Relaxed point defects in RhPS (P213)

Each is one defect in a periodic cell, named by the atoms that it adds and removes. Nearby atoms may have rearranged, and its site needn't be the most stable one. Unless it was free, the lattice is the bulk crystal's, which may come from another functional.

Rh in place of one S atom (P16Rh17S15, charge +6, atomic moments summing to 1 μB), relaxed in r2SCAN+rVV10:
48
Lattice="5.6494 -5.6494 -5.6494 5.6494 5.6494 -5.6494 5.6494 -5.6494 5.6494" pbc="T T T"
P 11.891 -0.646 -9.113
P 9.117 -2.184 -7.934
S 6.283 -2.199 -6.28
S 11.917 -2.191 -6.271
P 7.851 0.625 -6.271
S 6.305 3.445 -6.275
P 7.871 -5.015 -6.205
Rh 14.148 -2.861 -5.708
Rh 8.51 -2.849 -5.715
Rh 8.509 2.785 -5.686
Rh 5.685 -5.622 -5.631
Rh 11.337 -5.621 -5.627
Rh 5.677 0.026 -5.624
P 10.71 -3.482 -5.098
S 9.116 -0.621 -5.084
P 5.034 -3.437 -5.03
P 11.892 -6.282 -3.464
S 13.498 -3.449 -3.463
P 6.197 -0.636 -3.472
S 7.839 2.17 -3.468
Rh 7.937 -3.261 -3.346
Rh 11.238 -2.779 -2.859
Rh 5.625 2.84 -2.876
Rh 8.454 -5.666 -2.798
Rh 14.071 -5.689 -2.803
Rh 5.583 -2.843 -2.833
Rh 8.407 -0.107 -2.849
Rh 2.796 -0.041 -2.797
P 9.106 -7.91 -2.216
S 5.04 -5.028 -2.209
S 10.699 -5.045 -2.204
P 3.373 -2.186 -2.205
S 5.022 0.623 -2.207
P 9.253 -2.111 -2.069
P 7.831 -5.042 -0.594
S 6.25 -2.191 -0.597
P 7.847 0.617 -0.649
Rh 8.518 -2.845 -0.056
Rh 5.674 -5.618 0.026
S 9.096 -6.279 0.605
P 5.046 -3.463 0.625
P 10.679 -3.447 0.606
S 3.457 -0.653 0.622
S 9.094 -0.62 0.614
P 6.277 -6.267 2.195
S 7.859 -3.456 2.202
Rh 5.627 -2.796 2.79
S 5.03 -5.018 3.427

Rh in place of one S atom (P16Rh17S15, charge -2, atomic moments summing to 0.9 μB), loosely relaxed in r2SCAN+rVV10:
48
Lattice="5.6494 -5.6494 -5.6494 5.6494 5.6494 -5.6494 5.6494 -5.6494 5.6494" pbc="T T T"
P 9.103 -2.194 -7.932
S 10.65 0.631 -7.859
P 7.87 -5.004 -6.27
S 11.918 -2.205 -6.275
P 7.847 0.615 -6.287
Rh 8.539 -2.82 -5.787
Rh 14.157 -2.9 -5.685
Rh 8.477 2.78 -5.68
Rh 5.703 -5.598 -5.605
Rh 11.324 -5.622 -5.626
Rh 5.676 0.026 -5.629
S 9.087 -0.636 -5.06
P 5.041 -3.438 -5.01
P 10.646 -3.449 -5.042
P 11.903 -6.292 -3.46
Rh 7.797 -3.54 -3.535
P 6.254 -0.646 -3.452
P 11.902 -0.64 -3.457
S 7.842 2.169 -3.454
P 6.294 -6.25 -3.433
S 13.479 -3.45 -3.439
Rh 11.24 -2.808 -2.879
Rh 5.617 2.865 -2.897
Rh 14.08 -5.687 -2.825
Rh 5.527 -2.762 -2.825
Rh 8.425 -0.058 -2.799
Rh 8.462 -5.805 -2.732
P 9.015 -2.27 -2.279
P 9.11 -7.927 -2.187
S 10.658 -5.051 -2.209
P 3.382 -2.192 -2.188
S 5.018 0.641 -2.224
S 10.667 0.608 -2.207
P 7.839 -5.045 -0.657
S 11.909 -7.839 -0.631
S 6.242 -2.202 -0.624
S 11.903 -2.193 -0.631
P 7.852 0.602 -0.634
Rh 8.495 -2.901 -0.064
Rh 5.668 -5.616 0.027
S 9.082 -6.292 0.612
P 5.009 -3.454 0.621
P 10.665 -3.453 0.599
S 3.444 -0.639 0.62
S 9.1 -0.643 0.596
S 7.861 -3.445 2.172
Rh 5.611 -2.823 2.788
Rh 8.416 -5.686 2.854

P in place of one Rh atom (P17Rh15S16, charge +2), loosely relaxed in r2SCAN+rVV10:
48
Lattice="5.6494 -5.6494 -5.6494 5.6494 5.6494 -5.6494 5.6494 -5.6494 5.6494" pbc="T T T"
P 11.929 -0.652 -9.014
P 9.088 -2.211 -7.857
S 11.928 -2.199 -6.267
P 7.854 0.612 -6.278
S 6.285 3.449 -6.286
Rh 8.513 -2.87 -5.682
Rh 14.15 -2.875 -5.696
Rh 8.507 2.785 -5.691
Rh 11.337 -5.617 -5.625
Rh 5.682 0.038 -5.622
P 5.79 -5.52 -5.525
P 10.686 -3.457 -5.032
S 9.094 -0.64 -5.042
P 11.912 -6.274 -3.456
S 7.856 -3.458 -3.45
P 6.273 -0.62 -3.457
P 11.907 -0.626 -3.456
S 7.854 2.183 -3.454
S 13.495 -3.467 -3.446
Rh 5.624 -2.791 -2.862
Rh 11.258 -2.791 -2.865
Rh 5.613 2.856 -2.864
Rh 8.444 -5.684 -2.804
Rh 14.093 -5.69 -2.797
Rh 8.443 -0.044 -2.798
P 9.088 -7.857 -2.218
S 5.031 -5.024 -2.219
S 10.663 -5.026 -2.214
P 3.443 -2.211 -2.213
P 9.09 -2.204 -2.212
S 5.032 0.632 -2.218
P 2.3 0.634 -0.659
S 11.926 -7.854 -0.638
P 7.851 -5.027 -0.631
S 6.265 -2.194 -0.633
P 7.856 0.61 -0.63
Rh 8.5 -2.859 -0.055
Rh 5.684 -5.618 0.028
P 10.645 -9.026 0.629
S 9.086 -6.277 0.613
P 5.031 -3.46 0.605
P 10.668 -3.432 0.615
S 3.442 -0.634 0.605
S 9.057 -0.644 0.618
S 7.849 -3.459 2.191
Rh 8.431 -5.694 2.841
Rh 5.618 -2.795 2.781
S 5.021 -5.016 3.405

P in place of one Rh atom (P17Rh15S16, charge +4), loosely relaxed in r2SCAN+rVV10:
48
Lattice="5.6494 -5.6494 -5.6494 5.6494 5.6494 -5.6494 5.6494 -5.6494 5.6494" pbc="T T T"
P 11.933 -0.668 -9.009
Rh 8.462 -0.031 -8.461
P 9.085 -2.217 -7.865
S 10.678 0.612 -7.861
S 6.287 -2.215 -6.279
S 11.921 -2.201 -6.266
P 7.873 0.605 -6.293
S 6.294 3.396 -6.294
Rh 8.507 -2.859 -5.687
Rh 14.14 -2.863 -5.693
Rh 11.339 -5.62 -5.629
Rh 5.698 0.051 -5.614
P 5.781 -5.567 -5.544
P 10.686 -3.468 -5.036
S 9.104 -0.646 -5.042
P 11.91 -6.26 -3.461
S 7.863 -3.454 -3.454
P 11.908 -0.626 -3.46
S 7.861 2.183 -3.45
S 13.488 -3.463 -3.442
P 6.288 -0.636 -3.443
Rh 5.629 -2.802 -2.868
Rh 11.257 -2.787 -2.855
Rh 5.615 2.839 -2.889
Rh 11.267 -8.442 -2.84
Rh 8.439 -5.672 -2.811
Rh 8.456 -0.041 -2.794
P 9.082 -7.844 -2.217
S 10.661 -5.02 -2.213
P 3.447 -2.22 -2.215
P 9.092 -2.204 -2.215
S 5.032 0.605 -2.217
P 2.317 0.627 -0.665
P 7.838 -5.028 -0.633
S 6.266 -2.195 -0.627
P 7.848 0.618 -0.64
Rh 8.502 -2.86 -0.055
Rh 5.683 -5.625 0.029
Rh 2.865 -2.859 -0.036
P 10.619 -8.946 0.648
S 9.079 -6.263 0.621
P 5.034 -3.465 0.603
P 10.629 -3.374 0.621
S 3.442 -0.634 0.612
S 9.057 -0.637 0.616
S 7.841 -3.467 2.198
Rh 8.433 -5.703 2.844
S 5.008 -5.005 3.398

P in place of one Rh atom (P17Rh15S16, charge +1, atomic moments summing to 0.8 μB), relaxed in r2SCAN+rVV10:
48
Lattice="5.6494 -5.6494 -5.6494 5.6494 5.6494 -5.6494 5.6494 -5.6494 5.6494" pbc="T T T"
P 11.933 -0.64 -9.019
P 9.084 -2.208 -7.86
S 11.928 -2.197 -6.272
P 7.854 0.606 -6.274
S 6.317 3.403 -6.299
Rh 8.518 -2.871 -5.686
Rh 14.149 -2.876 -5.694
Rh 8.512 2.764 -5.692
Rh 11.331 -5.608 -5.627
Rh 5.681 0.03 -5.613
P 5.8 -5.502 -5.503
P 10.684 -3.451 -5.033
S 9.098 -0.643 -5.04
P 11.904 -6.268 -3.458
S 13.495 -3.467 -3.45
P 6.268 -0.622 -3.45
P 11.899 -0.617 -3.454
S 7.85 2.182 -3.455
S 7.862 -3.451 -3.443
Rh 5.616 -2.783 -2.857
Rh 11.266 -2.795 -2.869
Rh 5.613 2.858 -2.869
Rh 8.446 -5.688 -2.796
Rh 14.07 -5.691 -2.797
Rh 8.439 -0.042 -2.806
P 9.092 -7.859 -2.22
S 5.029 -5.024 -2.221
S 10.667 -5.02 -2.209
P 3.439 -2.213 -2.211
P 9.101 -2.197 -2.203
S 5.027 0.636 -2.217
S 11.927 -7.857 -0.642
P 7.856 -5.028 -0.631
S 6.272 -2.189 -0.633
P 2.291 0.632 -0.646
P 7.857 0.604 -0.625
Rh 5.693 -5.618 0.023
Rh 8.502 -2.861 -0.046
P 10.653 -9.029 0.64
S 9.085 -6.281 0.613
P 5.038 -3.457 0.602
P 10.677 -3.44 0.607
S 3.441 -0.64 0.602
S 9.023 -0.645 0.641
S 7.847 -3.46 2.19
Rh 8.427 -5.691 2.84
Rh 5.618 -2.79 2.762
S 5.012 -4.995 3.367

P in place of one Rh atom (P17Rh15S16, charge +3, atomic moments summing to 0.8 μB), loosely relaxed in r2SCAN+rVV10:
48
Lattice="5.6494 -5.6494 -5.6494 5.6494 5.6494 -5.6494 5.6494 -5.6494 5.6494" pbc="T T T"
P 11.93 -0.661 -9.01
P 9.087 -2.214 -7.862
S 10.678 0.619 -7.865
S 11.924 -2.198 -6.265
P 7.864 0.609 -6.284
S 6.29 3.424 -6.289
Rh 8.508 -2.865 -5.686
Rh 14.145 -2.869 -5.694
Rh 11.338 -5.617 -5.626
Rh 5.69 0.045 -5.619
P 5.786 -5.537 -5.531
P 10.685 -3.461 -5.034
S 9.1 -0.643 -5.042
P 11.91 -6.267 -3.459
S 7.859 -3.456 -3.453
P 6.28 -0.628 -3.451
P 11.907 -0.627 -3.458
S 7.858 2.184 -3.451
S 13.492 -3.465 -3.443
Rh 11.268 -8.444 -2.853
Rh 5.628 -2.797 -2.863
Rh 11.258 -2.79 -2.86
Rh 5.615 2.846 -2.873
Rh 8.442 -5.679 -2.809
Rh 14.1 -5.685 -2.803
Rh 8.45 -0.042 -2.797
P 9.086 -7.85 -2.217
S 10.661 -5.024 -2.214
P 3.445 -2.215 -2.214
P 9.09 -2.204 -2.215
S 5.032 0.617 -2.217
P 2.308 0.629 -0.664
S 11.931 -7.859 -0.633
P 7.846 -5.028 -0.634
S 6.266 -2.194 -0.63
P 7.853 0.614 -0.634
Rh 8.501 -2.86 -0.056
Rh 5.685 -5.619 0.029
Rh 2.861 -2.861 -0.039
P 10.632 -8.99 0.639
S 9.083 -6.271 0.615
P 5.033 -3.462 0.603
P 10.65 -3.404 0.619
S 3.443 -0.634 0.608
S 9.056 -0.642 0.618
S 7.845 -3.463 2.193
Rh 8.432 -5.698 2.84
S 5.014 -5.011 3.4

S in place of one Rh atom (P16Rh15S17, charge +1), relaxed in r2SCAN+rVV10:
48
Lattice="5.6494 -5.6494 -5.6494 5.6494 5.6494 -5.6494 5.6494 -5.6494 5.6494" pbc="T T T"
P 9.068 -2.214 -7.871
S 10.659 0.628 -7.876
P 7.975 -5.004 -6.286
S 11.93 -2.21 -6.28
P 7.837 0.59 -6.274
Rh 8.516 -2.872 -5.69
Rh 14.146 -2.902 -5.696
Rh 8.503 2.74 -5.701
Rh 11.31 -5.61 -5.638
Rh 5.659 0.009 -5.608
S 5.85 -5.415 -5.425
P 10.679 -3.457 -5.037
P 5.005 -3.341 -4.986
S 9.091 -0.651 -5.045
P 11.886 -6.275 -3.467
S 13.481 -3.48 -3.457
P 6.255 -0.623 -3.45
P 11.871 -0.62 -3.453
S 7.835 2.173 -3.466
S 7.86 -3.448 -3.437
P 6.292 -6.28 -3.326
Rh 5.606 -2.78 -2.851
Rh 11.257 -2.811 -2.878
Rh 5.603 2.86 -2.888
Rh 8.439 -5.692 -2.79
Rh 14.041 -5.699 -2.8
Rh 8.422 -0.05 -2.816
S 10.637 0.658 -2.325
P 9.082 -7.874 -2.227
S 10.659 -5.029 -2.21
P 3.42 -2.226 -2.213
P 9.1 -2.199 -2.2
S 5.011 0.642 -2.226
S 11.931 -7.87 -0.66
S 11.97 -2.302 -0.675
P 7.846 -5.038 -0.627
S 6.262 -2.193 -0.634
P 7.847 0.578 -0.623
Rh 5.686 -5.635 0.011
Rh 8.493 -2.877 -0.047
S 9.067 -6.296 0.62
P 5.029 -3.468 0.594
P 10.673 -3.457 0.587
S 3.42 -0.657 0.602
S 8.972 -0.665 0.65
S 7.831 -3.471 2.183
Rh 5.605 -2.797 2.743
Rh 8.401 -5.698 2.844

S in place of one Rh atom (P16Rh15S17, charge +3), relaxed in r2SCAN+rVV10:
48
Lattice="5.6494 -5.6494 -5.6494 5.6494 5.6494 -5.6494 5.6494 -5.6494 5.6494" pbc="T T T"
P 11.946 -0.651 -8.958
P 9.086 -2.209 -7.866
S 11.934 -2.205 -6.267
P 7.854 0.601 -6.265
S 6.32 3.354 -6.311
Rh 8.517 -2.866 -5.682
Rh 14.151 -2.888 -5.695
Rh 8.511 2.77 -5.687
Rh 11.32 -5.615 -5.632
Rh 5.681 0.022 -5.615
S 5.836 -5.44 -5.468
P 10.689 -3.463 -5.036
S 9.1 -0.638 -5.037
P 11.901 -6.264 -3.458
P 6.271 -0.617 -3.455
P 11.892 -0.624 -3.461
S 7.85 2.181 -3.455
S 7.865 -3.45 -3.446
S 13.493 -3.472 -3.448
Rh 5.629 -2.785 -2.858
Rh 11.256 -2.798 -2.867
Rh 5.613 2.861 -2.875
Rh 8.446 -5.683 -2.802
Rh 14.081 -5.688 -2.795
Rh 8.448 -0.042 -2.797
P 9.085 -7.86 -2.22
S 5.022 -5.018 -2.223
S 10.661 -5.028 -2.21
P 3.44 -2.215 -2.213
P 9.096 -2.2 -2.202
S 5.027 0.638 -2.223
S 11.94 -7.857 -0.655
P 2.357 0.654 -0.659
P 7.858 -5.032 -0.633
S 6.263 -2.191 -0.631
P 7.847 0.595 -0.619
Rh 8.489 -2.863 -0.055
Rh 5.697 -5.629 0.013
P 10.645 -8.973 0.644
S 9.082 -6.282 0.62
P 5.045 -3.472 0.587
P 10.662 -3.427 0.605
S 8.98 -0.662 0.649
S 3.432 -0.641 0.609
S 7.843 -3.464 2.188
Rh 8.416 -5.694 2.845
Rh 5.611 -2.791 2.763
S 5.004 -4.982 3.318

S in place of one Rh atom (P16Rh15S17, charge -1), loosely relaxed in r2SCAN+rVV10:
48
Lattice="5.6494 -5.6494 -5.6494 5.6494 5.6494 -5.6494 5.6494 -5.6494 5.6494" pbc="T T T"
P 9.067 -2.214 -7.876
S 10.642 0.647 -7.833
S 11.91 -2.197 -6.288
P 7.842 0.596 -6.272
Rh 8.546 -2.885 -5.714
Rh 14.161 -2.907 -5.71
Rh 8.497 2.744 -5.708
Rh 11.318 -5.615 -5.641
Rh 5.67 -0.005 -5.625
S 5.789 -5.291 -5.199
P 10.684 -3.454 -5.05
S 9.09 -0.643 -5.047
P 4.973 -3.398 -4.897
P 11.889 -6.285 -3.471
S 7.857 -3.459 -3.459
S 13.486 -3.48 -3.472
P 6.27 -0.624 -3.461
S 7.839 2.178 -3.471
P 11.9 -0.612 -3.443
P 6.25 -6.235 -3.305
Rh 11.263 -2.802 -2.878
Rh 5.595 2.876 -2.9
Rh 8.425 -5.703 -2.817
Rh 14.039 -5.7 -2.797
Rh 5.611 -2.76 -2.816
Rh 8.431 -0.049 -2.821
S 10.656 0.641 -2.276
P 9.085 -7.876 -2.232
S 10.662 -5.037 -2.218
P 3.427 -2.208 -2.215
P 9.097 -2.208 -2.219
S 5.036 0.643 -2.248
S 11.952 -2.255 -0.668
P 2.325 0.636 -0.731
S 11.93 -7.901 -0.634
P 7.842 -5.054 -0.649
S 6.253 -2.204 -0.615
P 7.851 0.564 -0.621
Rh 8.484 -2.904 -0.064
Rh 5.674 -5.633 0.033
S 9.085 -6.319 0.547
P 5.021 -3.467 0.612
P 10.682 -3.457 0.56
S 8.904 -0.723 0.64
S 3.427 -0.639 0.557
S 7.845 -3.482 2.168
Rh 8.481 -5.696 2.808
Rh 5.606 -2.809 2.758

S in place of one Rh atom (P16Rh15S17, charge -3), loosely relaxed in r2SCAN+rVV10:
48
Lattice="5.6494 -5.6494 -5.6494 5.6494 5.6494 -5.6494 5.6494 -5.6494 5.6494" pbc="T T T"
P 11.967 -0.701 -9.04
P 9.075 -2.209 -7.865
S 10.684 0.591 -7.884
S 11.889 -2.215 -6.282
P 7.856 0.607 -6.287
S 6.296 3.442 -6.291
Rh 8.533 -2.883 -5.701
Rh 14.139 -2.885 -5.704
Rh 8.503 2.75 -5.705
Rh 11.313 -5.634 -5.637
Rh 5.683 0.035 -5.63
S 5.762 -5.148 -5.211
S 9.091 -0.642 -5.059
P 10.681 -3.468 -5.033
P 4.956 -3.347 -4.947
P 11.895 -6.283 -3.467
S 7.838 -3.476 -3.463
S 13.481 -3.486 -3.471
P 6.266 -0.623 -3.46
S 7.847 2.167 -3.463
P 11.889 -0.614 -3.442
Rh 5.61 -2.751 -2.86
Rh 11.258 -2.804 -2.861
Rh 8.437 -5.704 -2.778
Rh 14.053 -5.705 -2.813
Rh 2.827 -0.058 -2.822
Rh 8.428 -0.057 -2.821
Rh 5.572 2.826 -2.839
S 10.662 0.624 -2.289
P 9.082 -7.874 -2.219
S 10.687 -5.015 -2.212
P 3.431 -2.219 -2.222
P 9.087 -2.218 -2.216
S 5.026 0.606 -2.242
S 11.943 -7.821 -0.661
P 2.299 0.634 -0.708
P 7.837 -5.066 -0.643
S 6.248 -2.218 -0.611
P 7.848 0.568 -0.619
Rh 8.472 -2.913 -0.06
Rh 5.68 -5.662 0.031
S 9.09 -6.308 0.56
P 5.024 -3.479 0.605
P 10.673 -3.441 0.593
S 8.928 -0.72 0.628
S 3.426 -0.634 0.566
S 7.842 -3.48 2.178
Rh 5.603 -2.803 2.756

S in place of one Rh atom (P16Rh15S17, charge +2, atomic moments summing to 0.8 μB), relaxed in r2SCAN+rVV10:
48
Lattice="5.6494 -5.6494 -5.6494 5.6494 5.6494 -5.6494 5.6494 -5.6494 5.6494" pbc="T T T"
P 9.082 -2.207 -7.867
P 7.998 -4.997 -6.298
S 11.937 -2.203 -6.273
P 7.851 0.599 -6.27
S 6.322 3.352 -6.315
Rh 8.522 -2.866 -5.685
Rh 14.153 -2.892 -5.695
Rh 8.509 2.76 -5.693
Rh 11.322 -5.609 -5.632
Rh 5.675 0.02 -5.609
S 5.853 -5.427 -5.446
P 10.689 -3.456 -5.035
P 5.005 -3.33 -4.998
S 9.1 -0.642 -5.04
P 11.899 -6.267 -3.461
S 13.492 -3.473 -3.452
P 6.268 -0.618 -3.451
P 11.888 -0.618 -3.456
S 7.848 2.18 -3.46
S 7.867 -3.447 -3.441
P 6.299 -6.288 -3.315
Rh 5.622 -2.782 -2.856
Rh 11.262 -2.8 -2.871
Rh 5.613 2.862 -2.88
Rh 8.446 -5.684 -2.794
Rh 14.065 -5.69 -2.797
Rh 8.438 -0.043 -2.806
P 9.089 -7.864 -2.224
S 5.02 -5.017 -2.224
S 10.664 -5.025 -2.208
P 3.435 -2.217 -2.212
P 9.102 -2.195 -2.201
S 5.024 0.642 -2.223
S 11.94 -7.861 -0.657
P 7.856 -5.031 -0.628
S 6.266 -2.189 -0.634
P 7.853 0.589 -0.622
Rh 8.495 -2.866 -0.051
Rh 5.695 -5.627 0.014
S 9.08 -6.285 0.621
P 5.04 -3.465 0.592
P 10.67 -3.44 0.598
S 3.431 -0.645 0.608
S 8.985 -0.659 0.65
S 7.843 -3.463 2.186
Rh 8.414 -5.692 2.845
Rh 5.615 -2.791 2.754
S 5.002 -4.984 3.326

S in place of one Rh atom (P16Rh15S17, charge +4, atomic moments summing to 0.8 μB), relaxed in r2SCAN+rVV10:
48
Lattice="5.6494 -5.6494 -5.6494 5.6494 5.6494 -5.6494 5.6494 -5.6494 5.6494" pbc="T T T"
P 11.944 -0.656 -8.954
P 9.088 -2.211 -7.867
S 11.933 -2.203 -6.267
P 7.865 0.597 -6.267
S 6.324 3.285 -6.324
Rh 8.51 -2.858 -5.682
Rh 14.148 -2.881 -5.691
Rh 8.514 2.775 -5.685
Rh 11.315 -5.617 -5.637
Rh 5.688 0.023 -5.613
S 5.834 -5.438 -5.471
P 10.687 -3.465 -5.041
S 9.106 -0.641 -5.036
P 11.9 -6.256 -3.47
P 6.281 -0.621 -3.451
P 11.9 -0.628 -3.467
S 7.854 2.18 -3.45
S 13.493 -3.471 -3.446
S 7.865 -3.448 -3.449
Rh 5.631 -2.787 -2.86
Rh 11.257 -2.8 -2.862
Rh 5.614 2.856 -2.88
Rh 8.444 -5.678 -2.811
Rh 14.093 -5.685 -2.799
Rh 8.464 -0.04 -2.789
P 9.082 -7.855 -2.216
S 5.02 -5.018 -2.218
S 10.659 -5.032 -2.214
P 3.445 -2.216 -2.213
P 9.095 -2.206 -2.202
S 5.029 0.629 -2.222
S 11.945 -7.855 -0.652
P 2.36 0.655 -0.662
P 7.855 -5.032 -0.637
S 6.261 -2.189 -0.633
P 7.841 0.604 -0.615
Rh 8.484 -2.862 -0.052
Rh 5.699 -5.63 0.015
S 9.082 -6.276 0.622
P 5.046 -3.468 0.586
P 10.636 -3.405 0.614
S 8.965 -0.663 0.65
S 3.432 -0.638 0.613
P 10.636 -8.946 0.652
S 7.841 -3.464 2.191
Rh 8.419 -5.697 2.847
Rh 5.614 -2.791 2.782
S 4.997 -4.973 3.297

S in place of one Rh atom (P16Rh15S17, charge -2, atomic moments summing to 0.8 μB), loosely relaxed in r2SCAN+rVV10:
48
Lattice="5.6494 -5.6494 -5.6494 5.6494 5.6494 -5.6494 5.6494 -5.6494 5.6494" pbc="T T T"
P 11.929 -0.635 -8.989
P 9.071 -2.212 -7.868
S 10.66 0.621 -7.857
S 11.9 -2.208 -6.283
P 7.85 0.603 -6.279
Rh 8.536 -2.883 -5.704
Rh 14.149 -2.896 -5.706
Rh 8.495 2.749 -5.706
Rh 11.316 -5.626 -5.64
Rh 5.68 0.016 -5.627
S 5.764 -5.219 -5.205
S 9.091 -0.643 -5.053
P 10.68 -3.463 -5.044
P 4.966 -3.377 -4.924
P 11.892 -6.282 -3.47
S 7.852 -3.468 -3.458
S 13.487 -3.484 -3.472
P 6.267 -0.624 -3.462
S 7.846 2.172 -3.467
P 11.896 -0.612 -3.444
Rh 11.262 -2.802 -2.873
Rh 5.585 2.856 -2.87
Rh 8.432 -5.703 -2.798
Rh 14.044 -5.705 -2.802
Rh 5.613 -2.758 -2.84
Rh 8.428 -0.056 -2.821
S 10.659 0.634 -2.286
P 9.085 -7.877 -2.227
S 10.676 -5.024 -2.214
P 3.432 -2.215 -2.218
P 9.094 -2.214 -2.216
S 5.031 0.623 -2.247
S 11.936 -7.86 -0.651
S 11.946 -2.233 -0.656
P 2.313 0.635 -0.721
P 7.841 -5.059 -0.645
S 6.25 -2.213 -0.615
P 7.85 0.567 -0.62
Rh 8.476 -2.907 -0.058
Rh 5.679 -5.647 0.031
S 9.091 -6.314 0.552
P 5.021 -3.474 0.606
P 10.677 -3.449 0.577
S 8.911 -0.723 0.636
S 3.428 -0.635 0.561
S 7.846 -3.482 2.176
Rh 8.479 -5.705 2.817
Rh 5.606 -2.805 2.751

S in place of one P atom (P15Rh16S17, charge -1, atomic moments summing to 1.6 μB), relaxed in r2SCAN+rVV10:
48
Lattice="5.6494 -5.6494 -5.6494 5.6494 5.6494 -5.6494 5.6494 -5.6494 5.6494" pbc="T T T"
Rh 11.283 -2.766 -8.488
Rh 8.452 -0.013 -8.422
P 9.108 -2.183 -7.836
P 7.866 -5.011 -6.262
S 6.284 -2.178 -6.253
P 7.873 0.634 -6.251
P 13.519 -5.003 -6.249
S 11.934 -2.176 -6.248
S 6.295 3.473 -6.241
Rh 8.523 -2.85 -5.675
Rh 5.694 -5.602 -5.607
Rh 11.349 -5.594 -5.6
Rh 5.701 0.053 -5.595
S 9.109 -6.27 -5.021
S 14.761 -6.259 -5.005
P 5.047 -3.44 -5.012
P 10.691 -3.436 -5.007
S 9.108 -0.625 -5.007
P 5.054 2.216 -5.001
S 7.782 -3.524 -3.519
P 6.282 -6.255 -3.435
P 11.929 -6.251 -3.432
S 13.519 -3.434 -3.423
P 6.291 -0.61 -3.437
S 7.862 2.217 -3.43
Rh 11.314 -2.775 -2.855
Rh 11.282 -8.42 -2.841
Rh 8.452 -5.681 -2.774
Rh 5.629 -2.775 -2.849
Rh 2.811 -0.02 -2.777
Rh 8.447 0.023 -2.779
P 9.112 -7.832 -2.183
S 5.04 -4.998 -2.191
S 10.689 -4.993 -2.194
P 3.461 -2.184 -2.182
S 5.047 0.641 -2.193
S 9.204 -2.084 -2.09
P 7.867 -5.007 -0.61
S 6.297 -2.18 -0.606
Rh 8.527 -8.496 -0.017
Rh 5.702 -5.596 0.05
Rh 2.875 -2.851 -0.015
Rh 8.528 -2.865 0.024
S 9.11 -6.269 0.629
P 5.052 -3.429 0.636
P 6.291 -6.249 2.216
S 7.873 -3.44 2.223
S 5.052 -4.991 3.458

S in place of one P atom (P15Rh16S17, charge -3), relaxed in r2SCAN+rVV10:
48
Lattice="5.6494 -5.6494 -5.6494 5.6494 5.6494 -5.6494 5.6494 -5.6494 5.6494" pbc="T T T"
Rh 11.28 -2.76 -8.492
Rh 8.448 -0.012 -8.421
P 9.105 -2.182 -7.834
P 7.854 -4.997 -6.268
S 6.277 -2.178 -6.258
P 13.52 -5.007 -6.249
S 11.931 -2.181 -6.248
P 7.873 0.631 -6.246
S 6.303 3.474 -6.246
Rh 8.529 -2.841 -5.687
Rh 5.69 -5.606 -5.619
Rh 11.347 -5.587 -5.6
Rh 5.7 0.053 -5.588
S 14.764 -6.263 -4.992
P 5.05 -3.453 -5.007
P 10.679 -3.438 -4.994
S 9.103 -0.634 -4.989
P 5.056 2.216 -5.003
S 7.728 -3.568 -3.576
P 6.284 -6.254 -3.444
P 11.926 -6.252 -3.435
S 13.529 -3.437 -3.419
P 6.305 -0.628 -3.44
S 7.853 2.224 -3.435
Rh 11.327 -2.779 -2.868
Rh 11.271 -8.422 -2.839
Rh 8.45 -5.704 -2.78
Rh 5.612 -2.775 -2.848
Rh 2.807 -0.025 -2.773
Rh 8.437 0.046 -2.79
P 9.112 -7.829 -2.182
S 5.036 -5.002 -2.193
S 10.675 -4.989 -2.198
P 3.463 -2.185 -2.181
S 5.051 0.631 -2.2
S 9.304 -1.986 -1.987
P 7.864 -4.992 -0.628
S 6.314 -2.189 -0.611
Rh 8.528 -8.501 -0.024
Rh 5.709 -5.601 0.048
Rh 2.874 -2.855 -0.011
Rh 8.534 -2.876 0.047
S 9.103 -6.269 0.619
P 5.056 -3.432 0.634
S 3.456 -0.618 0.618
P 6.287 -6.25 2.216
S 7.874 -3.443 2.233
S 5.049 -4.984 3.46
